Relaxed crystal structures

P4Se3S3 (Pmc21), relaxed in r2SCAN+rVV10:
{"group": "Pmc2_1", "cell": {"a": 3.435, "b": 11.373, "c": 11.099}, "sites": [["P", "2a", 0, 0.0825, 0], ["P", "2a", 0, 0.2979, 0.3107], ["P", "2b", 0.5, 0.2094, 0.5678], ["P", "2b", 0.5, 0.4271, 0.8734], ["Se", "2a", 0, 0.0602, 0.6458], ["Se", "2a", 0, 0.3688, 0.5029], ["Se", "2b", 0.5, 0.1396, 0.3748], ["S", "2a", 0, 0.3201, 0.8039], ["S", "2b", 0.5, 0.1881, 0.0697], ["S", "2b", 0.5, 0.4397, 0.2395]]}

As4Se3S3 (Pmc21), relaxed in r2SCAN+rVV10:
{"group": "Pmc2_1", "cell": {"a": 3.618, "b": 11.21, "c": 11.394}, "sites": [["As", "2a", 0, 0.0852, 0], ["As", "2a", 0, 0.2969, 0.314], ["As", "2b", 0.5, 0.2094, 0.5828], ["As", "2b", 0.5, 0.4228, 0.8926], ["Se", "2a", 0, 0.057, 0.6611], ["Se", "2a", 0, 0.379, 0.5078], ["Se", "2b", 0.5, 0.128, 0.3883], ["S", "2a", 0, 0.3116, 0.8158], ["S", "2b", 0.5, 0.1962, 0.0758], ["S", "2b", 0.5, 0.4411, 0.2433]]}

Sb4Te3S3 (Pmc21), relaxed in r2SCAN+rVV10:
{"group": "Pmc2_1", "cell": {"a": 4.075, "b": 11.838, "c": 11.911}, "sites": [["Sb", "2a", 0, 0.1297, 0], ["Sb", "2a", 0, 0.3055, 0.3417], ["Sb", "2b", 0.5, 0.1957, 0.6523], ["Sb", "2b", 0.5, 0.4283, 0.9599], ["Te", "2a", 0, 0.0327, 0.7112], ["Te", "2a", 0, 0.397, 0.5592], ["Te", "2b", 0.5, 0.1294, 0.4251], ["S", "2a", 0, 0.3107, 0.8718], ["S", "2b", 0.5, 0.2056, 0.107], ["S", "2b", 0.5, 0.4542, 0.2865]]}

As2SeS2 (P21/c), relaxed in r2SCAN+rVV10:
{"group": "P2_1/n", "cell": {"a": 11.748, "b": 9.647, "c": 4.289, "beta": 90.42}, "sites": [["As", "4e", 0.2689, 0.1934, 0.857], ["As", "4e", 0.4852, 0.3228, 0.3535], ["S", "4e", 0.402, 0.1243, 0.5083], ["S", "4e", 0.3486, 0.3979, 0.009], ["Se", "4e", 0.1228, 0.3032, 0.536]]}

Sb2Te2S (Pnma), relaxed in r2SCAN+rVV10:
{"group": "Pnma", "cell": {"a": 12.349, "b": 4.121, "c": 11.737}, "sites": [["Sb", "4c", 0.5283, 0.25, 0.153], ["Sb", "4c", 0.6536, 0.75, 0.4569], ["Te", "4c", 0.726, 0.25, 0.2914], ["Te", "4c", 0.4451, 0.75, 0.361], ["S", "4c", 0.6127, 0.75, 0.0504]]}

Sb2Se2S (Pnma), relaxed in r2SCAN+rVV10:
{"group": "Pnma", "cell": {"a": 11.716, "b": 3.935, "c": 11.43}, "sites": [["Sb", "4c", 0.5296, 0.25, 0.1652], ["Sb", "4c", 0.6499, 0.75, 0.4605], ["Se", "4c", 0.7158, 0.25, 0.3008], ["Se", "4c", 0.4465, 0.75, 0.37], ["S", "4c", 0.6209, 0.75, 0.0557]]}
